Relaxed structures: Ba2YO3F

Films of Ba2YO3F with (100) faces were cut to different thicknesses. Each has the bulk's composition, and bare surfaces. Indices refer to the conventional cell of the ordered crystal (P4/nmm). The in-plane lattice was held at the bulk's, and all atoms relaxed.

Ba2YO3F (P4/nmm), relaxed in BLYP (SIESTA):
{"group": "P4/nmm", "origin": 2, "cell": {"a": 4.446, "c": 14.032}, "sites": [["Ba", "2c", 0.25, 0.25, 0.6199], ["Ba", "2c", 0.25, 0.25, 0.8994], ["F", "2c", 0.25, 0.25, 0.4271], ["O", "2c", 0.25, 0.25, 0.0824], ["O", "4f", 0.25, 0.75, 0.2632], ["Y", "2c", 0.25, 0.25, 0.2397]]}

The (100) surface of Ba2YO3F (P4/nmm), 4.3 Å film, relaxed in HSE06 (our DFT code):
14
Lattice="4.3671 0 0 0 13.6294 0 0 0 15.169" pbc="T T F"
O 2.184 9.839 6.305
Ba 0 8.398 6.519
Ba 0 12.331 6.658
Y 0 3.34 6.797
O 2.184 3.494 6.773
F 0 5.769 6.764
O 0 1.185 7.161
O 2.184 12.444 8.008
F 2.184 7.86 8.405
O 0 10.135 8.396
Y 2.184 10.29 8.372
Ba 2.184 1.298 8.511
Ba 2.184 5.232 8.65
O 0 3.791 8.864

The (100) surface of Ba2YO3F (P4/nmm), 4.3 Å film, relaxed in PBEsol (our DFT code):
14
Lattice="4.3379 0 0 0 13.5138 0 0 0 15.169" pbc="T T F"
O 2.169 9.823 6.369
Ba 0 8.341 6.586
Y 0 3.289 6.728
O 2.169 3.494 6.702
Ba 0 12.194 6.68
F 0 5.735 6.817
O 0 1.152 7.116
O 2.169 12.362 8.053
F 2.169 7.779 8.352
Y 2.169 10.225 8.441
Ba 2.169 1.319 8.489
O 0 10.02 8.467
Ba 2.169 5.173 8.583
O 0 3.69 8.8

The (100) surface of Ba2YO3F (P4/nmm), 4.3 Å film, relaxed in r2SCAN (our DFT code):
14
Lattice="4.3666 0 0 0 13.6622 0 0 0 15.169" pbc="T T F"
O 2.183 9.95 6.354
Ba 0 8.429 6.574
Y 0 3.323 6.728
O 2.183 3.54 6.687
Ba 0 12.333 6.668
F 0 5.792 6.835
O 0 1.172 7.097
O 2.183 12.49 8.072
F 2.183 7.87 8.334
Y 2.183 10.34 8.441
Ba 2.183 1.329 8.501
O 0 10.122 8.482
Ba 2.183 5.233 8.595
O 0 3.712 8.815

The (100) surface of Ba2YO3F (P4/nmm), 4.3 Å film, relaxed in r2SCAN+D3(BJ) (our DFT code):
14
Lattice="4.35 0 0 0 13.6228 0 0 0 15.169" pbc="T T F"
O 2.175 9.941 6.366
Ba 0 8.408 6.579
Y 0 3.309 6.709
O 2.175 3.545 6.664
Ba 0 12.29 6.666
F 0 5.779 6.842
O 0 1.163 7.079
O 2.175 12.46 8.09
F 2.175 7.844 8.327
Ba 2.175 1.333 8.503
O 0 10.078 8.505
Y 2.175 10.313 8.46
Ba 2.175 5.215 8.59
O 0 3.681 8.803

The (100) surface of Ba2YO3F (P4/nmm), 4.3 Å film, relaxed in BLYP (SIESTA):
14
Lattice="4.4454 0 0 0 14.0321 0 0 0 15.169" pbc="T T F"
O 2.223 10.214 6.346
O 2.223 3.597 6.636
Ba 0 8.651 6.612
Y 0 3.384 6.716
Ba 0 12.681 6.659
F 0 5.966 6.802
O 0 1.205 7.089
O 2.223 12.827 8.08
F 2.223 8.066 8.367
Ba 2.223 1.351 8.51
O 0 10.435 8.533
Y 2.223 10.648 8.453
Ba 2.223 5.382 8.557
O 0 3.818 8.823

The (100) surface of Ba2YO3F (P4/nmm), 6.5 Å film, relaxed in HSE06 (our DFT code):
21
Lattice="4.3671 0 0 0 13.6294 0 0 0 17.338" pbc="T T F"
O 2.184 9.971 6.44
O 2.184 3.522 6.544
Ba 0 8.491 6.54
Y 0 3.197 6.568
Ba 0 12.343 6.767
O 0 1.059 6.853
F 0 5.953 6.89
Ba 2.184 1.468 8.669
O 0 3.497 8.669
Ba 2.184 5.225 8.669
F 2.184 7.904 8.669
O 0 10.047 8.669
Y 2.184 10.256 8.669
O 2.184 12.437 8.669
F 0 5.953 10.448
O 0 1.059 10.485
Ba 0 12.343 10.571
Y 0 3.197 10.77
O 2.184 3.522 10.794
Ba 0 8.491 10.798
O 2.184 9.971 10.898

The (100) surface of Ba2YO3F (P4/nmm), 6.5 Å film, relaxed in PBEsol (our DFT code):
21
Lattice="4.3379 0 0 0 13.5138 0 0 0 17.338" pbc="T T F"
O 2.169 9.881 6.451
Y 0 3.185 6.572
O 2.169 3.52 6.563
Ba 0 8.403 6.563
Ba 0 12.226 6.786
O 0 1.05 6.881
F 0 5.889 6.921
Ba 2.169 1.471 8.669
O 0 3.469 8.669
Ba 2.169 5.186 8.669
F 2.169 7.832 8.669
O 0 9.942 8.669
Y 2.169 10.168 8.669
O 2.169 12.343 8.669
F 0 5.889 10.417
O 0 1.05 10.457
Ba 0 12.226 10.552
Y 0 3.185 10.766
O 2.169 3.52 10.775
Ba 0 8.403 10.775
O 2.169 9.881 10.887

The (100) surface of Ba2YO3F (P4/nmm), 6.5 Å film, relaxed in r2SCAN (our DFT code):
21
Lattice="4.3666 0 0 0 13.6622 0 0 0 17.338" pbc="T T F"
O 2.183 9.996 6.437
O 2.183 3.555 6.532
Y 0 3.216 6.559
Ba 0 8.493 6.551
Ba 0 12.368 6.758
O 0 1.066 6.853
F 0 5.944 6.925
Ba 2.183 1.479 8.669
O 0 3.494 8.669
Ba 2.183 5.246 8.669
F 2.183 7.929 8.669
O 0 10.059 8.669
Y 2.183 10.287 8.669
O 2.183 12.471 8.669
F 0 5.944 10.413
O 0 1.066 10.485
Ba 0 12.368 10.58
Y 0 3.216 10.779
O 2.183 3.555 10.806
Ba 0 8.493 10.787
O 2.183 9.996 10.901

The (100) surface of Ba2YO3F (P4/nmm), 6.5 Å film, relaxed in r2SCAN+D3(BJ) (our DFT code):
21
Lattice="4.35 0 0 0 13.6228 0 0 0 17.338" pbc="T T F"
O 2.175 9.976 6.436
O 2.175 3.557 6.524
Ba 0 8.464 6.548
Y 0 3.211 6.556
Ba 0 12.327 6.752
O 0 1.061 6.851
F 0 5.923 6.925
Ba 2.175 1.473 8.669
O 0 3.481 8.669
Ba 2.175 5.232 8.669
F 2.175 7.903 8.669
O 0 10.017 8.669
Y 2.175 10.257 8.669
O 2.175 12.437 8.669
F 0 5.923 10.413
O 0 1.061 10.487
Ba 0 12.327 10.586
Y 0 3.211 10.782
O 2.175 3.557 10.814
Ba 0 8.464 10.79
O 2.175 9.976 10.902

The (100) surface of Ba2YO3F (P4/nmm), 6.5 Å film, relaxed in BLYP (SIESTA):
21
Lattice="4.4454 0 0 0 14.0321 0 0 0 17.338" pbc="T T F"
O 2.223 10.313 6.387
Y 0 3.228 6.536
O 2.223 3.597 6.471
Ba 0 8.75 6.512
Ba 0 12.677 6.702
O 0 1.068 6.81
F 0 6.213 6.947
Ba 2.223 1.464 8.669
O 0 3.567 8.669
Ba 2.223 5.414 8.669
F 2.223 8.171 8.669
O 0 10.362 8.669
Y 2.223 10.578 8.669
O 2.223 12.791 8.669
F 0 6.213 10.391
O 0 1.068 10.528
Ba 0 12.677 10.636
Y 0 3.228 10.802
Ba 0 8.75 10.826
O 2.223 3.597 10.867
O 2.223 10.313 10.951

The (100) surface of Ba2YO3F (P4/nmm), 8.7 Å film, relaxed in HSE06 (our DFT code):
28
Lattice="4.3671 0 0 0 13.6294 0 0 0 19.507" pbc="T T F"
O 2.184 9.737 6.375
Ba 0 8.42 6.511
Y 0 3.263 6.617
O 2.184 3.503 6.61
Ba 0 12.336 6.739
F 0 5.786 6.9
O 0 1.132 6.973
O 2.184 12.455 8.227
Ba 2.184 1.413 8.531
O 0 10.036 8.539
Y 2.184 10.279 8.553
O 0 3.496 8.729
Ba 2.184 5.199 8.652
F 2.184 7.842 8.79
F 0 5.788 10.717
O 2.184 10.133 10.778
Ba 0 8.43 10.855
Y 0 3.351 10.954
O 2.184 3.594 10.968
Ba 0 12.217 10.976
O 0 1.174 11.28
O 2.184 12.498 12.534
F 2.184 7.844 12.607
Ba 2.184 1.293 12.768
O 0 10.126 12.897
Y 2.184 10.366 12.89
Ba 2.184 5.209 12.996
O 0 3.892 13.131

The (100) surface of Ba2YO3F (P4/nmm), 8.7 Å film, relaxed in PBEsol (our DFT code):
28
Lattice="4.3379 0 0 0 13.5138 0 0 0 19.507" pbc="T T F"
O 2.169 9.662 6.399
Y 0 3.243 6.621
O 2.169 3.499 6.633
Ba 0 8.339 6.554
Ba 0 12.222 6.756
F 0 5.738 6.95
O 0 1.119 7.003
O 2.169 12.366 8.235
Ba 2.169 1.415 8.552
O 0 9.938 8.562
Y 2.169 10.199 8.567
O 0 3.465 8.727
Ba 2.169 5.162 8.664
F 2.169 7.78 8.788
F 0 5.734 10.719
Ba 0 8.352 10.843
O 2.169 10.049 10.78
Y 0 3.315 10.94
O 2.169 3.576 10.945
Ba 0 12.098 10.955
O 0 1.147 11.272
O 2.169 12.395 12.503
F 2.169 7.775 12.557
Ba 2.169 1.291 12.751
O 0 10.015 12.874
Y 2.169 10.271 12.886
Ba 2.169 5.175 12.953
O 0 3.851 13.108

The (100) surface of Ba2YO3F (P4/nmm), 8.7 Å film, relaxed in r2SCAN (our DFT code):
28
Lattice="4.3666 0 0 0 13.6622 0 0 0 19.507" pbc="T T F"
O 2.183 9.802 6.378
Ba 0 8.441 6.532
Y 0 3.268 6.602
O 2.183 3.544 6.592
Ba 0 12.36 6.74
F 0 5.811 6.944
O 0 1.133 6.975
O 2.183 12.495 8.273
Ba 2.183 1.427 8.566
Ba 2.183 5.225 8.646
O 0 10.059 8.562
Y 2.183 10.312 8.567
O 0 3.504 8.718
F 2.183 7.878 8.76
F 0 5.785 10.747
O 2.183 10.158 10.789
Y 0 3.35 10.94
O 2.183 3.603 10.945
Ba 0 8.437 10.861
Ba 0 12.235 10.941
O 0 1.167 11.234
O 2.183 12.529 12.532
F 2.183 7.851 12.563
Ba 2.183 1.302 12.767
O 0 10.118 12.915
Y 2.183 10.394 12.905
Ba 2.183 5.222 12.975
O 0 3.86 13.129

The (100) surface of Ba2YO3F (P4/nmm), 8.7 Å film, relaxed in r2SCAN+D3(BJ) (our DFT code):
28
Lattice="4.35 0 0 0 13.6228 0 0 0 19.507" pbc="T T F"
O 2.175 9.8 6.384
Ba 0 8.422 6.536
Y 0 3.254 6.593
O 2.175 3.546 6.576
Ba 0 12.316 6.746
F 0 5.807 6.948
O 0 1.124 6.975
O 2.175 12.463 8.302
Ba 2.175 1.424 8.578
Ba 2.175 5.216 8.637
O 0 10.022 8.575
Y 2.175 10.282 8.581
O 0 3.495 8.708
F 2.175 7.857 8.755
F 0 5.766 10.752
O 2.175 10.128 10.799
Y 0 3.341 10.926
O 2.175 3.6 10.932
Ba 0 8.407 10.87
Ba 0 12.199 10.929
O 0 1.16 11.205
O 2.175 12.499 12.532
F 2.175 7.816 12.559
Ba 2.175 1.307 12.761
O 0 10.076 12.931
Y 2.175 10.369 12.914
Ba 2.175 5.201 12.97
O 0 3.822 13.123

The (100) surface of Ba2YO3F (P4/nmm), 8.7 Å film, relaxed in BLYP (SIESTA):
28
Lattice="4.4454 0 0 0 14.0321 0 0 0 19.507" pbc="T T F"
O 2.223 10.101 6.346
Y 0 3.291 6.529
O 2.223 3.599 6.467
Ba 0 8.699 6.494
Ba 0 12.673 6.708
O 0 1.143 6.893
F 0 6.057 6.909
O 2.223 12.812 8.288
Ba 2.223 1.441 8.521
Ba 2.223 5.392 8.557
O 0 10.349 8.572
Y 2.223 10.589 8.581
O 0 3.587 8.661
F 2.223 8.088 8.777
F 0 5.944 10.73
O 2.223 10.445 10.846
Y 0 3.443 10.926
O 2.223 3.683 10.935
Ba 0 8.64 10.95
Ba 0 12.591 10.986
O 0 1.22 11.219
F 2.223 7.975 12.598
O 2.223 12.889 12.614
Ba 2.223 1.359 12.799
Ba 2.223 5.333 13.013
O 0 10.433 13.04
Y 2.223 10.741 12.978
O 0 3.932 13.161

The (100) surface of Ba2YO3F (P4/nmm), 10.8 Å film, relaxed in HSE06 (our DFT code):
35
Lattice="4.3671 0 0 0 13.6294 0 0 0 21.676" pbc="T T F"
O 2.184 9.712 6.42
O 2.184 3.574 6.54
Ba 0 8.455 6.473
Y 0 3.259 6.574
Ba 0 12.397 6.731
O 0 1.14 6.924
F 0 5.935 6.965
O 2.184 12.45 8.218
Ba 2.184 1.418 8.607
O 0 10.021 8.61
Y 2.184 10.296 8.586
O 0 3.556 8.657
Ba 2.184 5.202 8.655
F 2.184 7.911 9.104
O 0 1.024 10.838
Y 0 3.209 10.838
O 2.184 3.554 10.838
F 0 5.795 10.838
Ba 0 8.406 10.838
O 2.184 10.499 10.838
Ba 0 12.174 10.838
F 2.184 7.911 12.572
O 0 3.556 13.019
Ba 2.184 5.202 13.021
Ba 2.184 1.418 13.069
O 0 10.021 13.066
Y 2.184 10.296 13.09
O 2.184 12.45 13.458
F 0 5.935 14.711
O 0 1.14 14.752
Ba 0 12.397 14.945
Y 0 3.259 15.102
O 2.184 3.574 15.136
Ba 0 8.455 15.203
O 2.184 9.712 15.256

The (100) surface of Ba2YO3F (P4/nmm), 10.8 Å film, relaxed in PBEsol (our DFT code):
35
Lattice="4.3379 0 0 0 13.5138 0 0 0 21.676" pbc="T T F"
O 2.169 9.632 6.44
Ba 0 8.371 6.505
Y 0 3.241 6.59
O 2.169 3.568 6.575
Ba 0 12.279 6.761
O 0 1.128 6.97
F 0 5.877 7.01
O 2.169 12.353 8.237
Ba 2.169 1.419 8.629
O 0 9.909 8.622
Y 2.169 10.203 8.601
O 0 3.529 8.667
Ba 2.169 5.167 8.676
F 2.169 7.841 9.127
O 0 1.01 10.838
Y 0 3.188 10.838
O 2.169 3.546 10.838
F 0 5.74 10.838
Ba 0 8.322 10.838
O 2.169 10.412 10.838
Ba 0 12.062 10.838
F 2.169 7.841 12.549
Ba 2.169 1.419 13.047
O 0 3.529 13.009
Ba 2.169 5.167 13
O 0 9.909 13.054
Y 2.169 10.203 13.075
O 2.169 12.353 13.439
O 0 1.128 14.706
F 0 5.877 14.666
Ba 0 12.279 14.915
Y 0 3.241 15.086
O 2.169 3.568 15.101
Ba 0 8.371 15.171
O 2.169 9.632 15.236

The (100) surface of Ba2YO3F (P4/nmm), 10.8 Å film, relaxed in r2SCAN (our DFT code):
35
Lattice="4.3666 0 0 0 13.6622 0 0 0 21.676" pbc="T T F"
O 2.183 9.767 6.411
O 2.183 3.605 6.526
Ba 0 8.466 6.486
Y 0 3.267 6.56
Ba 0 12.415 6.737
O 0 1.139 6.924
F 0 5.938 6.995
O 2.183 12.483 8.27
Ba 2.183 1.434 8.624
O 0 10.032 8.614
Y 2.183 10.317 8.591
O 0 3.554 8.651
Ba 2.183 5.227 8.653
F 2.183 7.928 9.064
O 0 1.037 10.838
Y 0 3.231 10.838
O 2.183 3.575 10.838
F 0 5.796 10.838
Ba 0 8.421 10.838
O 2.183 10.468 10.838
Ba 0 12.208 10.838
F 2.183 7.928 12.612
O 0 3.554 13.025
Ba 2.183 5.227 13.023
Ba 2.183 1.434 13.052
O 0 10.032 13.062
Y 2.183 10.317 13.085
O 2.183 12.483 13.406
F 0 5.938 14.681
O 0 1.139 14.752
Ba 0 12.415 14.939
Y 0 3.267 15.116
O 2.183 3.605 15.15
Ba 0 8.466 15.19
O 2.183 9.767 15.265

The (100) surface of Ba2YO3F (P4/nmm), 10.8 Å film, relaxed in r2SCAN+D3(BJ) (our DFT code):
35
Lattice="4.35 0 0 0 13.6228 0 0 0 21.676" pbc="T T F"
O 2.175 9.76 6.411
O 2.175 3.606 6.518
Ba 0 8.444 6.487
Y 0 3.254 6.56
Ba 0 12.37 6.747
O 0 1.129 6.93
F 0 5.928 7.008
O 2.175 12.45 8.302
Ba 2.175 1.431 8.638
O 0 9.991 8.617
Y 2.175 10.284 8.6
O 0 3.54 8.651
Ba 2.175 5.216 8.654
F 2.175 7.9 9.058
O 0 1.036 10.838
Y 0 3.229 10.838
O 2.175 3.571 10.838
F 0 5.773 10.838
Ba 0 8.39 10.838
O 2.175 10.418 10.838
Ba 0 12.176 10.838
F 2.175 7.9 12.618
Ba 2.175 1.431 13.038
O 0 3.54 13.025
Ba 2.175 5.216 13.022
O 0 9.991 13.059
Y 2.175 10.284 13.076
O 2.175 12.45 13.374
O 0 1.129 14.746
F 0 5.928 14.668
Ba 0 12.37 14.929
Y 0 3.254 15.116
O 2.175 3.606 15.158
Ba 0 8.444 15.189
O 2.175 9.76 15.265

The (100) surface of Ba2YO3F (P4/nmm), 10.8 Å film, relaxed in BLYP (SIESTA):
35
Lattice="4.4454 0 0 0 14.0321 0 0 0 21.676" pbc="T T F"
O 2.223 10.077 6.324
O 2.223 3.656 6.398
Ba 0 8.757 6.367
Y 0 3.256 6.492
Ba 0 12.726 6.657
O 0 1.131 6.848
F 0 6.28 7.066
O 2.223 12.796 8.223
Ba 2.223 1.426 8.61
O 0 3.624 8.597
Ba 2.223 5.384 8.573
O 0 10.312 8.563
Y 2.223 10.596 8.561
F 2.223 8.145 9.104
O 0 1.087 10.838
Y 0 3.324 10.838
O 2.223 3.652 10.838
F 0 5.936 10.838
Ba 0 8.588 10.838
O 2.223 10.816 10.838
Ba 0 12.529 10.838
F 2.223 8.145 12.572
Ba 2.223 1.426 13.066
O 0 3.624 13.079
Ba 2.223 5.384 13.103
O 0 10.312 13.113
Y 2.223 10.596 13.115
O 2.223 12.796 13.453
F 0 6.28 14.61
O 0 1.131 14.828
Ba 0 12.726 15.019
Y 0 3.256 15.184
O 2.223 3.656 15.278
Ba 0 8.757 15.309
O 2.223 10.077 15.352
